Relaxed structures from a DFT study of Al on Si's site at the C core of the basal 90° Shockley partial in SiC (P63mc)

They can include metastable forms and reference structures, such as a clean host or a free molecule. Learned potentials proposed many of the starting structures, and made any amorphous part.

Carriers that the clean core traps (448 C and 448 Si atoms, charge -2), relaxed in r2SCAN:
896
Lattice="19.5527 -20.1928 -1.5565 17.7566 20.1928 1.5522 0 0 12.3107" pbc="T T T"
Si 8.971 -2.366 -0.144
C 17.573 -17.966 -0.024
Si 19.368 -17.345 -0.022
C 19.451 -15.449 -0.02
Si 15.937 -14.797 -0.017
Si 21.243 -14.827 -0.021
C 15.969 -12.907 -0.015
C 21.282 -12.921 -0.018
Si 14.205 -12.276 -0.013
Si 19.512 -12.29 -0.016
Si 24.853 -12.315 -0.022
C 14.206 -10.405 -0.012
C 19.521 -10.396 -0.013
C 24.865 -10.399 -0.016
Si 12.43 -9.792 -0.012
Si 17.743 -9.766 -0.011
Si 23.085 -9.758 -0.014
Si 28.432 -9.766 -0.016
C 12.417 -7.924 -0.016
C 17.723 -7.874 -0.008
C 23.077 -7.845 -0.01
C 28.442 -7.833 -0.01
Si 8.883 -7.335 -0.025
Si 14.173 -7.283 -0.008
Si 19.491 -7.241 -0.008
Si 24.859 -7.2 -0.009
Si 30.235 -7.209 -0.019
C 8.889 -5.487 -0.044
C 14.138 -5.411 -0.004
C 19.44 -5.352 -0.005
C 24.83 -5.286 -0.003
C 30.26 -5.29 -0.024
Si 10.647 -4.881 -0.006
Si 5.414 -4.789 -0.024
Si 15.878 -4.748 -0.002
Si 21.203 -4.707 -0.007
Si 32.082 -4.691 -0.016
Si 26.619 -4.62 0.03
C 10.657 -3.057 0.008
C 5.485 -2.923 -0.032
C 15.786 -2.86 0.004
C 21.091 -2.811 -0.009
C 32.16 -2.785 -0.023
Si 13.997 -2.253 0.01
Si 3.783 -2.221 -0.016
Si 19.269 -2.198 -0.001
Si 24.643 -2.116 0.012
Si 30.374 -2.109 -0.033
C 13.811 -0.369 0.023
C 19.063 -0.313 0.002
C 35.997 -0.304 -0.018
Si 5.774 0.249 0.038
C 26.564 -2.685 0.09
Si 12.006 0.221 0.072
Si 27.167 0.538 0.369
Si 9.379 0.167 1.314
C 8.095 -2.963 1.423
Si 25.078 0.536 1.404
C 8.949 2.079 1.436
C 20.224 -17.979 1.52
C 22.116 -15.465 1.519
C 16.802 -15.433 1.52
Si 23.921 -14.856 1.515
Si 18.583 -14.81 1.518
C 13.324 -12.884 1.526
C 18.621 -12.912 1.521
C 23.951 -12.938 1.519
Si 16.856 -12.282 1.523
Si 22.179 -12.298 1.521
C 11.549 -10.412 1.528
C 16.86 -10.4 1.526
C 22.191 -10.394 1.524
C 27.539 -10.41 1.522
Si 9.772 -9.802 1.526
Si 15.084 -9.777 1.528
Si 20.409 -9.763 1.526
Si 25.761 -9.758 1.523
C 9.767 -7.942 1.516
C 15.066 -7.896 1.53
C 20.393 -7.862 1.53
C 25.762 -7.832 1.529
Si 11.535 -7.328 1.528
Si 16.825 -7.257 1.532
Si 22.168 -7.227 1.53
Si 27.549 -7.191 1.533
C 11.523 -5.48 1.532
C 6.268 -5.436 1.514
C 16.777 -5.373 1.537
C 22.121 -5.331 1.533
C 27.557 -5.269 1.545
Si 8.039 -4.82 1.481
Si 13.249 -4.789 1.536
Si 18.528 -4.726 1.535
Si 23.893 -4.677 1.534
Si 29.384 -4.658 1.53
C 2.891 -2.861 1.528
C 13.192 -2.907 1.546
C 18.418 -2.834 1.538
C 23.778 -2.782 1.536
C 29.453 -2.76 1.529
Si 11.419 -2.314 1.542
Si 6.383 -2.246 1.492
Si 16.611 -2.217 1.548
Si 21.94 -2.175 1.535
Si 33.116 -2.175 1.52
C 6.452 -0.454 1.501
C 1.326 -0.314 1.537
C 21.695 -0.292 1.533
C 33.353 -0.282 1.493
Si 3.147 0.295 1.539
Si 19.894 0.328 1.545
Si 35.156 0.335 1.514
Si 29.922 0.393 1.52
C 3.344 2.194 1.533
C 19.725 2.221 1.546
Si 10.732 2.729 1.529
Si 5.181 2.787 1.525
Si 21.466 2.866 1.542
Si 31.855 2.893 1.538
C 10.682 4.648 1.537
C 5.242 4.7 1.529
C 16.065 4.709 1.546
C 21.395 4.751 1.546
C 31.918 4.779 1.538
Si 7.054 5.294 1.514
Si 12.46 5.303 1.545
Si 17.833 5.354 1.545
Si 28.423 5.459 1.546
C 7.076 7.226 1.529
C 12.441 7.221 1.543
C 17.797 7.25 1.544
C 23.118 7.285 1.548
C 28.424 7.321 1.542
Si 10.651 7.845 1.54
Si 16.01 7.867 1.544
Si 21.341 7.892 1.545
Si 26.649 7.919 1.549
C 10.657 9.769 1.542
C 16.007 9.763 1.543
C 21.33 9.769 1.542
C 26.643 9.777 1.541
Si 14.229 10.399 1.543
Si 19.559 10.401 1.542
Si 24.868 10.393 1.541
C 14.252 12.307 1.544
C 19.574 12.29 1.54
C 24.868 12.257 1.536
Si 16.042 12.93 1.543
Si 21.352 12.91 1.539
C 16.096 14.824 1.543
C 21.391 14.786 1.536
Si 17.895 15.453 1.541
C 18.001 17.348 1.543
Si 16.255 17.994 1.542
Si 27.661 -2.094 1.605
C 11.225 -0.439 1.562
C 16.398 -0.333 1.564
Si 14.561 0.274 1.595
C 14.378 2.171 1.559
C 30.079 2.287 1.554
C 24.908 2.387 1.551
Si 16.145 2.815 1.552
Si 26.659 2.992 1.601
C 26.662 4.847 1.573
Si 23.145 5.407 1.551
C 28.152 -0.24 1.735
C 8.899 -0.543 2.86
Si 8.887 -7.326 3.05
C 8.893 -5.473 3.031
Si 8.916 -2.318 2.978
Si 24.683 -2.12 3.044
C 30.815 -0.25 3.01
C 24.411 -0.237 3.001
Si 5.832 0.231 3.037
Si 32.559 0.359 3.044
C 6.073 2.142 3.049
Si 7.943 2.69 2.99
C 7.954 4.635 3.035
C 17.567 -17.964 3.055
Si 19.363 -17.342 3.055
C 19.447 -15.447 3.057
Si 15.947 -14.783 3.06
Si 21.24 -14.824 3.055
C 15.975 -12.898 3.063
C 21.28 -12.919 3.058
Si 14.207 -12.278 3.066
Si 19.51 -12.289 3.061
Si 24.855 -12.316 3.055
C 14.207 -10.407 3.068
C 19.52 -10.396 3.065
C 24.867 -10.399 3.062
Si 12.432 -9.796 3.067
Si 17.742 -9.767 3.067
Si 23.085 -9.758 3.063
Si 28.432 -9.764 3.064
C 12.422 -7.932 3.065
C 17.721 -7.875 3.07
C 23.077 -7.845 3.067
C 28.442 -7.832 3.073
Si 14.174 -7.284 3.069
Si 19.489 -7.242 3.07
Si 24.859 -7.201 3.067
Si 30.235 -7.209 3.074
C 14.139 -5.412 3.073
C 19.438 -5.353 3.074
C 24.833 -5.29 3.069
C 30.262 -5.29 3.081
Si 5.428 -4.78 3.057
Si 10.647 -4.847 3.062
Si 15.876 -4.746 3.077
Si 21.2 -4.708 3.072
Si 32.088 -4.699 3.069
Si 26.622 -4.622 3.074
C 10.648 -2.999 3.078
C 5.52 -2.91 3.057
C 15.778 -2.856 3.086
C 21.083 -2.816 3.073
C 32.179 -2.804 3.072
C 26.572 -2.689 3.077
Si 3.809 -2.223 3.064
Si 13.981 -2.246 3.097
Si 19.264 -2.199 3.078
Si 30.412 -2.113 3.065
C 3.974 -0.335 3.094
C 19.049 -0.316 3.077
C 35.99 -0.302 3.065
Si 0.499 0.32 3.079
Si 17.244 0.308 3.092
Si 22.553 0.361 3.051
C 11.644 2.102 3.103
C 17.069 2.202 3.088
C 22.353 2.247 3.083
C 32.705 2.254 3.069
C 27.523 2.377 3.146
Si 2.489 2.825 3.076
Si 13.434 2.759 3.099
Si 18.82 2.842 3.082
Si 24.068 2.931 3.101
Si 34.482 2.869 3.067
Si 29.273 2.998 3.089
C 13.371 4.67 3.086
C 18.74 4.73 3.083
C 24.029 4.802 3.101
C 29.297 4.85 3.08
Si 9.754 5.266 3.071
Si 15.148 5.326 3.085
Si 20.498 5.376 3.083
Si 25.78 5.447 3.106
Si 31.068 5.436 3.078
C 9.757 7.205 3.078
C 15.12 7.234 3.083
C 20.463 7.264 3.083
C 25.769 7.312 3.091
Si 7.977 7.856 3.071
Si 13.33 7.854 3.083
Si 18.682 7.88 3.082
Si 23.993 7.91 3.086
Si 29.309 7.92 3.082
C 13.331 9.765 3.082
C 18.673 9.767 3.081
C 23.985 9.774 3.08
Si 11.552 10.415 3.081
Si 16.899 10.4 3.081
Si 22.214 10.401 3.08
C 11.568 12.341 3.083
C 16.921 12.298 3.081
C 22.223 12.28 3.077
Si 13.367 12.949 3.081
Si 18.704 12.925 3.08
Si 23.999 12.892 3.073
C 13.411 14.85 3.08
C 18.757 14.812 3.079
Si 20.548 15.442 3.077
Si 15.224 15.467 3.081
C 15.324 17.365 3.08
Si 18.915 17.984 3.083
C 13.7 -0.373 3.153
Si 11.745 0.184 3.207
Si 27.872 0.564 3.441
Si 8.44 0.198 4.38
C 8.094 -3.001 4.53
Si 29.965 0.539 4.467
C 8.803 2.092 4.544
C 20.222 -17.976 4.591
Si 22.035 -17.359 4.591
C 22.114 -15.46 4.592
C 16.799 -15.434 4.598
Si 23.919 -14.852 4.587
Si 18.581 -14.809 4.597
C 13.321 -12.891 4.605
C 18.62 -12.912 4.6
C 23.951 -12.936 4.593
Si 16.856 -12.282 4.603
Si 22.178 -12.296 4.597
C 11.55 -10.413 4.606
C 16.86 -10.399 4.606
C 22.19 -10.393 4.602
C 27.538 -10.41 4.6
Si 9.773 -9.805 4.601
Si 15.084 -9.775 4.607
Si 20.409 -9.762 4.604
Si 25.761 -9.756 4.601
C 9.769 -7.946 4.589
C 15.065 -7.894 4.61
C 20.394 -7.86 4.608
C 25.761 -7.83 4.607
Si 11.533 -7.328 4.6
Si 16.824 -7.256 4.61
Si 22.17 -7.224 4.607
Si 27.544 -7.181 4.612
C 11.521 -5.476 4.603
C 6.269 -5.449 4.592
C 16.776 -5.373 4.615
C 22.127 -5.325 4.609
C 27.534 -5.245 4.624
Si 8.039 -4.849 4.568
Si 13.253 -4.8 4.616
Si 18.527 -4.726 4.614
Si 23.904 -4.67 4.607
Si 29.339 -4.607 4.606
C 2.896 -2.858 4.605
C 13.201 -2.923 4.635
C 18.417 -2.835 4.618
C 23.811 -2.766 4.599
C 29.335 -2.632 4.601
Si 6.415 -2.269 4.586
Si 16.613 -2.218 4.624
Si 21.951 -2.173 4.604
Si 33.126 -2.176 4.601
C 6.623 -0.382 4.648
C 1.351 -0.314 4.625
C 16.41 -0.333 4.632
C 21.695 -0.293 4.582
C 33.352 -0.283 4.599
Si 3.187 0.298 4.636
Si 14.587 0.278 4.647
Si 19.891 0.328 4.605
Si 35.153 0.336 4.605
Si 25.118 0.387 4.6
C 3.363 2.193 4.619
C 14.395 2.175 4.633
C 19.72 2.22 4.62
C 24.956 2.285 4.632
C 30.136 2.39 4.617
Si 10.671 2.673 4.617
Si 5.209 2.771 4.606
Si 16.153 2.819 4.626
Si 21.459 2.866 4.619
Si 31.888 2.936 4.611
C 10.655 4.619 4.62
C 5.253 4.687 4.609
C 16.07 4.711 4.623
C 21.392 4.752 4.622
C 26.66 4.834 4.648
C 31.937 4.808 4.614
Si 7.064 5.285 4.59
Si 12.447 5.287 4.621
Si 17.836 5.355 4.622
Si 23.138 5.42 4.627
Si 28.424 5.448 4.629
C 7.079 7.221 4.606
C 12.435 7.213 4.62
C 17.799 7.251 4.621
C 23.114 7.293 4.624
C 28.424 7.315 4.623
Si 10.65 7.848 4.616
Si 16.011 7.868 4.62
Si 21.339 7.896 4.621
Si 26.65 7.918 4.627
C 10.657 9.771 4.619
C 16.007 9.764 4.62
C 21.329 9.772 4.618
C 26.644 9.775 4.618
Si 14.229 10.402 4.62
Si 19.56 10.403 4.619
Si 24.87 10.395 4.617
C 14.252 12.31 4.62
C 19.577 12.292 4.618
C 24.871 12.262 4.611
Si 16.043 12.931 4.619
Si 21.355 12.914 4.615
C 16.096 14.825 4.619
C 21.4 14.792 4.614
Si 17.896 15.455 4.618
C 18.001 17.351 4.621
Si 16.254 17.995 4.62
Si 11.426 -2.378 4.651
Si 27.38 -2.065 4.672
Si 26.666 2.974 4.674
C 26.892 -0.233 4.798
C 11.038 -0.556 4.902
C 9.495 -0.55 5.668
Si 8.984 -2.378 6.018
C 17.569 -17.964 6.128
Si 19.363 -17.341 6.129
C 19.448 -15.446 6.133
Si 15.937 -14.796 6.138
Si 21.24 -14.822 6.131
C 15.969 -12.906 6.14
C 21.28 -12.917 6.135
Si 14.205 -12.276 6.142
Si 19.511 -12.288 6.138
Si 24.851 -12.311 6.132
C 14.206 -10.405 6.144
C 19.52 -10.395 6.142
C 24.865 -10.396 6.139
Si 12.43 -9.793 6.146
Si 17.742 -9.766 6.144
Si 23.084 -9.757 6.141
Si 28.432 -9.765 6.14
C 12.417 -7.925 6.147
C 17.722 -7.874 6.148
C 23.077 -7.844 6.145
C 28.442 -7.832 6.145
Si 8.887 -7.349 6.126
Si 19.49 -7.241 6.147
Si 24.858 -7.2 6.146
Si 30.235 -7.209 6.137
C 8.897 -5.508 6.107
C 30.26 -5.29 6.131
Si 5.421 -4.795 6.126
Si 21.203 -4.707 6.148
Si 32.081 -4.691 6.139
C 5.505 -2.913 6.121
C 21.09 -2.811 6.146
C 32.159 -2.785 6.131
Si 3.802 -2.23 6.146
Si 30.373 -2.109 6.121
C 24.233 -0.261 6.104
C 36 -0.303 6.136
C 30.634 -0.217 6.073
Si 0.493 0.323 6.147
Si 22.49 0.351 6.131
Si 32.489 0.37 6.115
C 32.691 2.256 6.147
Si 7.955 2.718 6.107
Si 34.476 2.867 6.147
C 7.955 4.648 6.137
Si 7.976 7.858 6.148
Si 23.998 12.883 6.15
Si 14.173 -7.284 6.15
C 14.138 -5.41 6.158
C 19.44 -5.352 6.151
C 24.83 -5.286 6.152
Si 10.651 -4.891 6.151
Si 15.878 -4.749 6.157
Si 26.619 -4.62 6.185
C 10.665 -3.067 6.177
C 15.784 -2.859 6.167
C 26.564 -2.685 6.245
Si 13.995 -2.254 6.175
Si 19.268 -2.198 6.154
Si 24.643 -2.116 6.167
C 13.798 -0.369 6.202
C 4.05 -0.34 6.201
C 19.061 -0.313 6.157
Si 5.942 0.242 6.231
Si 17.241 0.309 6.172
C 6.096 2.145 6.172
C 11.69 2.115 6.162
C 17.068 2.203 6.168
C 22.345 2.247 6.153
C 27.511 2.354 6.225
Si 13.459 2.786 6.164
Si 18.822 2.84 6.162
Si 24.063 2.936 6.155
Si 29.265 2.947 6.172
C 13.381 4.685 6.162
C 18.74 4.729 6.161
C 24.026 4.804 6.159
C 29.29 4.819 6.166
Si 9.757 5.277 6.151
Si 15.156 5.334 6.16
Si 20.498 5.375 6.161
Si 25.78 5.445 6.18
Si 31.061 5.424 6.156
C 9.758 7.21 6.155
C 15.123 7.239 6.16
C 20.463 7.264 6.16
C 25.768 7.311 6.167
Si 13.332 7.855 6.157
Si 18.682 7.88 6.16
Si 23.993 7.909 6.163
Si 29.309 7.92 6.16
C 13.334 9.764 6.158
C 18.673 9.767 6.158
C 23.985 9.773 6.157
Si 11.555 10.411 6.158
Si 16.899 10.4 6.158
Si 22.214 10.399 6.157
C 11.574 12.33 6.161
C 16.921 12.299 6.158
C 22.222 12.277 6.154
Si 13.37 12.946 6.161
Si 18.705 12.925 6.156
C 13.417 14.846 6.162
C 18.758 14.812 6.156
Si 20.549 15.443 6.153
Si 15.226 15.466 6.159
C 15.331 17.363 6.159
Si 18.92 17.985 6.16
Si 11.996 0.216 6.264
Si 27.167 0.538 6.525
Si 9.424 0.198 7.427
C 8.076 -3.033 7.549
Si 8.034 -4.874 7.626
C 33.347 -0.282 7.644
Si 25.078 0.536 7.559
C 8.968 2.098 7.598
C 20.215 -17.976 7.667
Si 22.027 -17.357 7.668
C 22.11 -15.458 7.669
C 16.802 -15.433 7.675
Si 18.582 -14.809 7.673
Si 23.914 -14.848 7.666
C 13.324 -12.885 7.682
C 18.621 -12.912 7.677
C 23.949 -12.934 7.671
Si 16.856 -12.282 7.679
Si 22.177 -12.295 7.675
C 11.549 -10.414 7.685
C 16.86 -10.4 7.682
C 22.19 -10.393 7.68
C 27.539 -10.409 7.678
Si 9.773 -9.805 7.683
Si 15.085 -9.777 7.684
Si 20.408 -9.762 7.682
Si 25.76 -9.757 7.679
C 9.767 -7.944 7.674
C 15.066 -7.896 7.687
C 20.393 -7.862 7.686
C 25.762 -7.832 7.684
Si 11.532 -7.325 7.69
Si 16.826 -7.257 7.688
Si 22.168 -7.226 7.685
Si 27.549 -7.19 7.689
C 6.259 -5.453 7.669
C 11.516 -5.47 7.7
C 16.778 -5.373 7.694
C 22.121 -5.331 7.688
C 27.557 -5.269 7.701
Si 13.245 -4.787 7.697
Si 18.53 -4.726 7.691
Si 23.893 -4.677 7.689
Si 29.384 -4.658 7.685
C 2.887 -2.868 7.678
C 13.178 -2.9 7.714
C 18.42 -2.834 7.695
C 23.778 -2.782 7.691
C 29.452 -2.76 7.684
Si 6.379 -2.351 7.674
Si 11.403 -2.311 7.708
Si 16.615 -2.217 7.705
Si 21.941 -2.175 7.69
Si 33.114 -2.175 7.673
C 1.329 -0.315 7.684
C 16.403 -0.332 7.722
C 21.696 -0.292 7.687
Si 3.144 0.304 7.691
Si 19.896 0.329 7.698
Si 35.148 0.336 7.662
Si 29.922 0.393 7.675
C 3.342 2.199 7.686
C 14.385 2.177 7.717
C 19.726 2.221 7.7
C 30.078 2.287 7.709
C 24.908 2.387 7.707
Si 5.178 2.795 7.682
Si 10.75 2.751 7.689
Si 16.151 2.82 7.707
Si 21.467 2.867 7.696
Si 31.854 2.893 7.693
C 5.242 4.702 7.682
C 10.687 4.659 7.695
C 16.068 4.712 7.702
C 21.395 4.751 7.701
C 26.663 4.847 7.728
C 31.918 4.778 7.694
Si 7.053 5.304 7.668
Si 12.466 5.31 7.7
Si 17.835 5.355 7.7
Si 23.145 5.407 7.706
Si 28.424 5.458 7.701
C 7.074 7.232 7.684
C 12.443 7.225 7.698
C 17.798 7.252 7.699
C 23.118 7.285 7.702
C 28.424 7.321 7.698
Si 10.652 7.849 7.696
Si 16.011 7.869 7.699
Si 21.342 7.892 7.699
Si 26.65 7.919 7.704
C 10.657 9.771 7.697
C 16.007 9.764 7.698
C 21.33 9.768 7.696
C 26.644 9.777 7.696
Si 14.229 10.4 7.698
Si 19.56 10.401 7.696
Si 24.868 10.39 7.695
C 14.252 12.308 7.699
C 19.575 12.29 7.695
C 24.868 12.254 7.689
Si 16.042 12.93 7.697
Si 21.353 12.909 7.692
C 16.096 14.823 7.697
C 21.396 14.787 7.69
Si 17.896 15.453 7.695
C 18.002 17.347 7.696
Si 16.256 17.995 7.695
Si 27.66 -2.094 7.761
C 11.185 -0.423 7.803
Si 14.577 0.283 7.752
Si 26.659 2.992 7.756
C 6.75 -0.517 7.887
C 28.152 -0.24 7.891
C 8.276 -0.528 8.665
Si 8.805 -2.354 9.092
Si 7.935 2.71 9.14
C 17.567 -17.965 9.21
Si 19.362 -17.343 9.21
C 19.447 -15.448 9.212
Si 15.948 -14.784 9.216
Si 21.239 -14.824 9.211
C 15.975 -12.899 9.219
C 21.28 -12.919 9.214
Si 14.207 -12.278 9.222
Si 19.511 -12.289 9.217
Si 24.853 -12.316 9.211
C 14.207 -10.407 9.223
C 19.52 -10.396 9.221
C 24.866 -10.399 9.217
Si 12.432 -9.795 9.223
Si 17.742 -9.768 9.222
Si 23.085 -9.758 9.219
Si 28.432 -9.764 9.22
C 12.421 -7.93 9.223
C 17.723 -7.876 9.226
C 23.077 -7.845 9.223
C 28.442 -7.832 9.228
Si 8.884 -7.334 9.209
Si 14.175 -7.284 9.225
Si 19.49 -7.242 9.225
Si 24.859 -7.201 9.223
Si 30.235 -7.209 9.229
C 8.881 -5.479 9.19
C 14.139 -5.41 9.23
C 19.439 -5.353 9.229
C 24.833 -5.29 9.224
C 30.262 -5.29 9.236
Si 5.413 -4.809 9.217
Si 10.62 -4.829 9.219
Si 15.877 -4.747 9.233
Si 21.202 -4.709 9.227
Si 32.088 -4.699 9.225
Si 26.622 -4.622 9.23
C 5.492 -2.936 9.216
C 10.577 -2.942 9.233
C 15.78 -2.855 9.242
C 21.086 -2.816 9.228
C 32.179 -2.804 9.227
C 26.572 -2.689 9.232
Si 3.781 -2.242 9.218
Si 19.268 -2.199 9.233
Si 24.684 -2.12 9.2
Si 30.411 -2.113 9.22
C 3.948 -0.345 9.229
C 19.055 -0.315 9.231
C 30.814 -0.25 9.165
C 35.975 -0.302 9.209
C 24.411 -0.237 9.156
Si 0.475 0.323 9.217
Si 17.255 0.311 9.247
Si 22.554 0.361 9.206
Si 32.558 0.359 9.199
C 6.054 2.137 9.205
C 17.074 2.205 9.243
C 22.353 2.248 9.238
C 32.704 2.254 9.225
Si 18.824 2.844 9.238
Si 34.481 2.869 9.221
Si 29.274 2.998 9.245
C 7.948 4.641 9.188
C 13.377 4.681 9.242
C 18.741 4.732 9.238
C 29.297 4.85 9.235
Si 9.753 5.271 9.228
Si 15.154 5.333 9.242
Si 20.499 5.376 9.239
Si 31.068 5.435 9.233
C 9.756 7.207 9.233
C 15.122 7.238 9.239
C 20.463 7.265 9.238
C 25.769 7.312 9.247
Si 7.975 7.858 9.227
Si 13.33 7.856 9.239
Si 18.683 7.88 9.237
Si 23.993 7.908 9.241
Si 29.309 7.919 9.238
C 13.332 9.766 9.238
C 18.673 9.767 9.235
C 23.984 9.772 9.235
Si 11.552 10.415 9.237
Si 16.899 10.4 9.236
Si 22.212 10.396 9.235
C 11.568 12.342 9.239
C 16.92 12.298 9.236
C 22.219 12.273 9.232
Si 13.367 12.949 9.236
Si 18.703 12.922 9.234
Si 23.993 12.877 9.227
C 13.41 14.85 9.235
C 18.755 14.809 9.233
Si 20.545 15.434 9.23
Si 15.222 15.466 9.235
C 15.322 17.364 9.231
Si 18.911 17.982 9.233
Si 13.985 -2.247 9.256
C 13.721 -0.366 9.312
Si 5.752 0.24 9.263
C 11.665 2.12 9.262
C 27.523 2.376 9.302
Si 13.45 2.778 9.257
Si 24.068 2.931 9.257
C 24.029 4.802 9.256
Si 25.781 5.447 9.262
Si 11.832 0.216 9.384
Si 27.872 0.564 9.597
Si 8.305 0.201 10.494
Si 29.966 0.539 10.623
C 20.221 -17.979 10.747
Si 22.034 -17.364 10.748
C 22.113 -15.463 10.748
Si 23.917 -14.852 10.745
C 23.95 -12.936 10.749
C 9.766 -7.941 10.749
C 11.512 -5.461 10.749
Si 8.021 -4.853 10.727
C 8.052 -2.997 10.68
C 21.697 -0.293 10.737
C 8.781 2.074 10.675
Si 7.058 5.285 10.748
C 16.801 -15.436 10.754
Si 18.583 -14.812 10.754
C 13.321 -12.891 10.76
C 18.621 -12.914 10.756
Si 16.856 -12.283 10.759
Si 22.178 -12.297 10.753
C 11.549 -10.413 10.761
C 16.86 -10.399 10.762
C 22.19 -10.394 10.757
C 27.538 -10.412 10.755
Si 9.772 -9.802 10.759
Si 15.085 -9.776 10.762
Si 20.41 -9.762 10.759
Si 25.761 -9.757 10.757
C 15.066 -7.895 10.764
C 20.395 -7.86 10.763
C 25.761 -7.831 10.762
Si 11.53 -7.32 10.752
Si 16.826 -7.257 10.765
Si 22.171 -7.224 10.763
Si 27.544 -7.181 10.767
C 6.258 -5.459 10.751
C 16.778 -5.374 10.769
C 22.128 -5.326 10.765
C 27.534 -5.245 10.779
Si 13.249 -4.796 10.769
Si 18.529 -4.727 10.769
Si 23.905 -4.67 10.762
Si 29.339 -4.607 10.762
C 2.878 -2.866 10.755
C 13.186 -2.919 10.779
C 18.42 -2.835 10.772
C 23.812 -2.766 10.755
C 29.335 -2.632 10.757
Si 11.41 -2.36 10.802
Si 6.363 -2.286 10.762
Si 16.619 -2.217 10.779
Si 21.952 -2.173 10.76
Si 33.126 -2.176 10.757
Si 27.38 -2.065 10.827
C 6.537 -0.395 10.802
C 1.304 -0.314 10.753
C 16.425 -0.331 10.783
C 33.352 -0.283 10.754
Si 3.111 0.305 10.763
Si 14.613 0.285 10.805
Si 19.894 0.328 10.761
Si 35.152 0.335 10.76
Si 25.117 0.387 10.755
C 3.34 2.199 10.757
C 14.403 2.18 10.788
C 19.721 2.221 10.776
C 24.956 2.285 10.788
C 30.137 2.389 10.773
Si 10.672 2.67 10.773
Si 5.181 2.79 10.76
Si 16.16 2.823 10.783
Si 21.46 2.866 10.775
Si 31.889 2.935 10.767
Si 26.666 2.974 10.83
C 10.649 4.615 10.773
C 5.243 4.699 10.756
C 16.073 4.715 10.779
C 21.393 4.752 10.777
C 26.66 4.833 10.804
C 31.938 4.807 10.77
Si 12.445 5.288 10.778
Si 17.838 5.357 10.778
Si 23.139 5.419 10.783
Si 28.424 5.447 10.785
C 7.077 7.22 10.762
C 12.433 7.213 10.776
C 17.8 7.253 10.776
C 23.114 7.293 10.78
C 28.424 7.314 10.778
Si 10.649 7.847 10.773
Si 16.012 7.869 10.776
Si 21.339 7.894 10.777
Si 26.65 7.917 10.783
C 10.657 9.77 10.775
C 16.007 9.765 10.775
C 21.328 9.769 10.774
C 26.644 9.775 10.775
Si 14.229 10.402 10.776
Si 19.558 10.4 10.775
Si 24.869 10.391 10.773
C 14.251 12.31 10.775
C 19.572 12.288 10.773
C 24.868 12.257 10.767
Si 16.042 12.93 10.774
Si 21.349 12.905 10.771
C 16.094 14.824 10.773
C 21.389 14.781 10.769
Si 17.893 15.453 10.772
C 17.994 17.348 10.769
Si 16.247 17.995 10.77
C 11.022 -0.532 11.004
C 26.892 -0.233 10.953
C 9.465 -0.558 11.705
C 30.636 -0.217 12.23
C 3.922 -0.331 12.283
C 24.233 -0.262 12.26
Si 0.489 0.32 12.304
Si 17.244 0.309 12.329
Si 22.489 0.351 12.287
Si 32.492 0.37 12.273
C 11.69 2.117 12.308
C 6.051 2.154 12.298
C 17.069 2.203 12.325
C 22.344 2.247 12.309
C 32.693 2.255 12.304
Si 7.924 2.686 12.263
Si 13.457 2.787 12.318
Si 18.822 2.84 12.318
Si 24.063 2.936 12.31
Si 29.265 2.947 12.328
Si 34.478 2.866 12.304
C 7.948 4.632 12.287
C 13.38 4.685 12.316
C 18.74 4.729 12.317
C 24.026 4.804 12.314
C 29.291 4.819 12.322
Si 9.749 5.266 12.308
Si 15.155 5.334 12.316
Si 20.498 5.375 12.317
Si 25.78 5.445 12.336
Si 31.061 5.424 12.311
C 9.755 7.204 12.311
C 15.123 7.238 12.315
C 20.463 7.264 12.317
C 25.768 7.31 12.323
Si 7.975 7.855 12.304
Si 13.331 7.853 12.314
Si 18.682 7.88 12.316
Si 23.993 7.908 12.319
Si 29.308 7.92 12.315
C 13.333 9.762 12.313
C 18.673 9.766 12.314
C 23.984 9.773 12.313
Si 11.554 10.41 12.314
Si 16.898 10.399 12.315
Si 22.212 10.397 12.313
C 11.574 12.33 12.316
C 16.919 12.297 12.314
C 22.219 12.273 12.31
Si 13.37 12.946 12.316
Si 18.702 12.922 12.312
Si 23.994 12.876 12.308
C 13.417 14.846 12.318
C 18.752 14.809 12.311
Si 20.541 15.437 12.309
Si 15.226 15.465 12.314
C 15.33 17.363 12.314
Si 18.904 17.983 12.309
C 27.511 2.354 12.381
